Relaxed structures: P-3m1 La2O2S(01-11) on F-43m GaP(110)

2 cells of La2O2S(01-11) on 3 of GaP(110), with [2-1-10] along [1-10]; the film is strained by +5.0% and −4.9% in the plane and +0.5% along its normal. The learned potential PET-MAD placed the film on the substrate, for up to three pairs of terminations. DFT then relaxed up to 6 Å on each side of the interface, with the rest of the substrate held and the rest of the film rigid, and the same atoms of each slab alone.

The interface (30 Ga, 24 La, 24 O, 30 P and 12 S atoms), relaxed in r2SCAN+rVV10:
120
Lattice="3.8427 0 0 0 16.3033 0 0 0 50.4" pbc="T T F"
P 3.837 1.202 6.766
P 3.837 6.637 6.766
P 3.837 12.071 6.766
Ga 1.916 2.338 7.366
Ga 1.916 7.773 7.366
Ga 1.916 13.207 7.366
Ga 3.842 0.001 8.815
Ga 3.842 5.435 8.815
Ga 3.842 10.87 8.815
P 1.919 4.078 8.901
P 1.919 9.512 8.901
P 1.919 14.946 8.901
P 3.842 1.336 10.792
Ga 1.922 2.704 10.829
P 3.842 6.77 10.792
Ga 1.922 8.138 10.829
P 3.842 12.205 10.792
Ga 1.922 13.572 10.829
Ga 0 0 12.728
P 1.921 4.076 12.728
Ga 0 5.434 12.728
P 1.921 9.51 12.728
Ga 0 10.869 12.728
P 1.921 14.945 12.728
P 0 1.359 14.65
Ga 1.921 2.717 14.65
P 0 6.793 14.65
Ga 1.921 8.152 14.65
P 0 12.227 14.65
Ga 1.921 13.586 14.65
Ga 0 0 16.571
P 1.921 4.076 16.571
Ga 0 5.434 16.571
P 1.921 9.51 16.571
Ga 0 10.869 16.571
P 1.921 14.945 16.571
P 0 1.359 18.492
Ga 1.921 2.717 18.492
P 0 6.793 18.492
Ga 1.921 8.152 18.492
P 0 12.227 18.492
Ga 1.921 13.586 18.492
Ga 0 5.399 20.396
P 1.921 9.479 20.414
Ga 3.842 10.838 20.362
P 1.921 14.984 20.405
Ga 3.842 0.033 20.452
P 1.921 4.022 20.463
P 0 12.338 22.172
P 0.003 6.792 22.336
Ga 1.921 13.658 22.347
Ga 1.918 2.64 22.427
Ga 1.925 8.156 22.384
P 3.839 1.267 22.488
Ga 0.01 10.694 23.719
Ga 3.838 5.024 23.824
P 1.932 9.549 24.281
Ga 3.834 15.991 24.335
P 1.914 14.634 24.441
P 1.917 3.918 24.472
O 3.826 0.334 26.111
O 1.891 7.856 26.758
La 1.903 1.242 27.106
La 3.814 9.047 27.157
S 1.892 11.639 27.267
La 3.819 13.952 27.341
S 3.822 3.488 27.461
La 1.896 5.769 27.671
O 1.899 15.175 28.09
O 3.816 6.879 28.45
O 1.899 1.513 29.459
O 3.816 9.682 29.471
La 1.895 10.867 30.206
La 3.819 2.701 30.288
S 3.818 13.287 30.329
S 1.896 5.077 30.524
La 1.898 15.629 30.555
La 3.817 7.49 30.69
O 3.82 0.486 31.388
O 1.896 8.685 31.424
O 3.816 3.203 32.625
O 1.895 11.355 32.625
La 1.896 4.377 33.403
La 3.817 12.529 33.403
S 3.817 6.771 33.581
S 1.896 14.923 33.581
La 3.821 1.019 33.763
La 1.9 9.171 33.763
O 1.899 2.192 34.545
O 3.82 10.344 34.545
O 1.895 4.86 35.765
O 3.816 13.012 35.765
La 3.817 6.034 36.544
La 1.896 14.186 36.544
S 3.817 0.277 36.721
S 1.896 8.428 36.721
La 1.9 2.676 36.904
La 3.821 10.827 36.904
O 3.82 3.849 37.686
O 1.899 12.001 37.686
O 3.816 6.517 38.906
O 1.895 14.668 38.906
La 1.894 7.691 39.638
La 3.815 15.843 39.638
S 1.894 1.934 39.845
S 3.815 10.086 39.845
La 3.817 4.316 40.062
La 1.896 12.468 40.062
O 1.897 5.5 40.818
O 3.818 13.652 40.818
O 3.818 0.073 41.929
O 1.896 8.224 41.929
La 1.894 1.173 42.721
La 3.815 9.325 42.721
S 3.818 3.519 43.039
S 1.896 11.67 43.039
La 1.896 6.019 43.136
La 3.818 14.171 43.136
O 3.818 7.163 43.716
O 1.897 15.314 43.716

The strained slab of P-3m1 La2O2S(01-11) alone (24 La, 24 O and 12 S atoms), relaxed in r2SCAN+rVV10:
60
Lattice="3.8427 0 0 0 16.3033 0 0 0 30.24" pbc="T T F"
O 1.894 7.943 6.528
O 3.815 16.095 6.527
La 1.894 0.933 7.119
La 3.815 9.084 7.119
S 3.815 3.432 7.215
S 1.894 11.583 7.215
La 1.894 5.777 7.532
La 3.815 13.929 7.532
O 3.815 6.881 8.319
O 1.894 15.033 8.319
O 1.894 1.471 9.441
O 3.815 9.623 9.441
La 3.815 2.655 10.197
La 1.893 10.807 10.197
S 1.893 5.042 10.413
S 3.815 13.194 10.413
La 3.815 7.426 10.628
La 1.894 15.578 10.628
O 3.816 0.457 11.378
O 1.894 8.609 11.378
O 3.813 3.133 12.589
O 1.892 11.285 12.589
La 1.893 4.307 13.368
La 3.814 12.459 13.368
S 3.815 6.702 13.546
S 1.893 14.853 13.546
La 3.818 0.949 13.728
La 1.897 9.101 13.728
O 1.896 2.123 14.51
O 3.817 10.274 14.51
O 1.892 4.79 15.73
O 3.813 12.942 15.73
La 3.814 5.964 16.509
La 1.893 14.116 16.509
S 3.815 0.207 16.686
S 1.893 8.358 16.686
La 1.897 2.606 16.869
La 3.818 10.757 16.869
O 3.817 3.779 17.651
O 1.896 11.931 17.651
O 3.813 6.447 18.871
O 1.892 14.598 18.871
La 1.891 7.621 19.603
La 3.813 15.773 19.603
S 1.891 1.864 19.81
S 3.813 10.016 19.81
La 3.814 4.246 20.027
La 1.893 12.398 20.027
O 1.894 5.43 20.783
O 3.816 13.582 20.783
O 3.815 0.003 21.894
O 1.894 8.154 21.894
La 1.891 1.103 22.686
La 3.813 9.255 22.686
S 3.815 3.449 23.004
S 1.894 11.6 23.004
La 1.893 5.949 23.101
La 3.815 14.101 23.101
O 3.816 7.093 23.681
O 1.894 15.244 23.681
